Relaxed point defects in PbTi2O6 (C2/m)

Each is one defect in a periodic cell, named by the atoms that it adds and removes. Nearby atoms may have rearranged, and its site needn't be the most stable one. Unless it was free, the lattice is the bulk crystal's, which may come from another functional.

One O vacancy (O71Pb12Ti24), relaxed in r2SCAN+rVV10:
107
Lattice="0 -10.9533 0 7.8143 16.4299 -6.0109 3.9582 0 12.0371" pbc="T T T"
O 6.791 9.095 -4.22
O 6.791 12.812 -4.22
O 6.707 5.477 -3.955
Ti 4.96 1.831 -3.765
Ti 4.96 9.122 -3.765
O 4.641 3.669 -3.404
O 4.641 7.285 -3.404
O 8.176 10.953 -2.581
Ti 8.001 5.477 -2.467
O 8.145 7.326 -2.493
O 8.145 14.58 -2.493
O 3.366 5.477 -2.419
Ti 7.733 9.161 -2.345
Ti 7.733 12.745 -2.345
O 5.942 1.721 -1.912
O 5.942 9.232 -1.912
O 3.718 0 -0.69
O 8.618 9.172 -0.661
O 8.618 12.734 -0.661
O 3.656 -3.421 -0.605
O 3.656 3.421 -0.605
O 8.526 5.477 -0.638
Pb 5.086 5.477 -0.101
Pb 4.921 -1.745 -0.027
Pb 4.921 1.745 -0.027
Pb 9.759 7.324 -0.013
Pb 9.759 14.583 -0.013
O 1.174 -9.202 0.648
O 1.208 -5.477 0.556
O 1.174 -1.751 0.648
O 6.199 3.367 0.595
O 6.199 7.587 0.595
O 6.106 0 0.666
O 8.768 3.619 1.847
O 3.864 5.477 1.779
O 8.768 7.334 1.847
O 3.882 -1.8 1.86
O 3.882 1.8 1.86
O 8.769 10.953 1.87
Ti 2.085 -5.477 2.225
Ti 2.105 -1.889 2.289
Ti 2.105 1.889 2.289
Ti 6.926 3.617 2.259
O 6.487 5.477 2.273
Ti 6.926 7.336 2.259
O 1.653 -7.297 2.431
O 1.653 -3.656 2.431
Ti 6.977 0 2.357
O 1.732 0 2.564
O 6.569 1.796 2.64
O 6.569 9.157 2.64
O 5.264 -3.66 3.499
O 5.264 3.66 3.499
O 10.149 5.477 3.487
O 5.198 0 3.556
Ti 4.792 5.477 3.569
O 10.169 9.116 3.577
O 10.169 12.79 3.577
Ti 4.837 -1.818 3.718
Ti 4.837 1.818 3.718
Ti 9.717 3.656 3.689
Ti 9.717 7.297 3.689
Ti 9.761 10.953 3.717
O 3.023 -5.477 4.116
O 3.004 -1.873 4.17
O 3.004 1.873 4.17
O 7.921 3.704 4.151
O 7.921 7.249 4.151
O 7.945 10.953 4.216
O 5.685 5.477 5.321
O 5.644 -1.813 5.425
O 5.644 1.813 5.425
O 10.583 7.252 5.408
O 10.588 10.953 5.415
O 10.583 14.655 5.408
Pb 6.778 3.645 5.937
Pb 6.778 7.308 5.937
Pb 2.006 -5.477 6.002
Pb 6.908 0 6.031
Pb 11.743 5.477 6.021
O 3.166 -7.282 6.64
O 3.166 -3.672 6.64
O 3.111 0 6.612
O 8.059 1.91 6.597
O 8.059 5.477 6.564
O 8.059 9.043 6.597
O 5.852 -3.717 7.848
O 5.812 0 7.81
O 5.852 3.717 7.848
Ti 8.789 5.477 8.192
Ti 4.056 -7.3 8.322
Ti 4.056 -3.654 8.322
Ti 3.995 0 8.287
O 8.514 0 8.364
O 3.619 -9.121 8.481
O 3.617 -5.477 8.54
O 3.619 -1.833 8.481
O 7.202 -1.803 9.389
O 7.202 1.803 9.389
Ti 6.778 0 9.653
Ti 6.871 -3.614 9.791
Ti 6.871 3.614 9.791
O 5.023 -7.328 10.184
O 5.023 -3.626 10.184
O 5.005 0 10.152
Pb 3.96 -7.312 11.997
Pb 3.96 -3.641 11.997
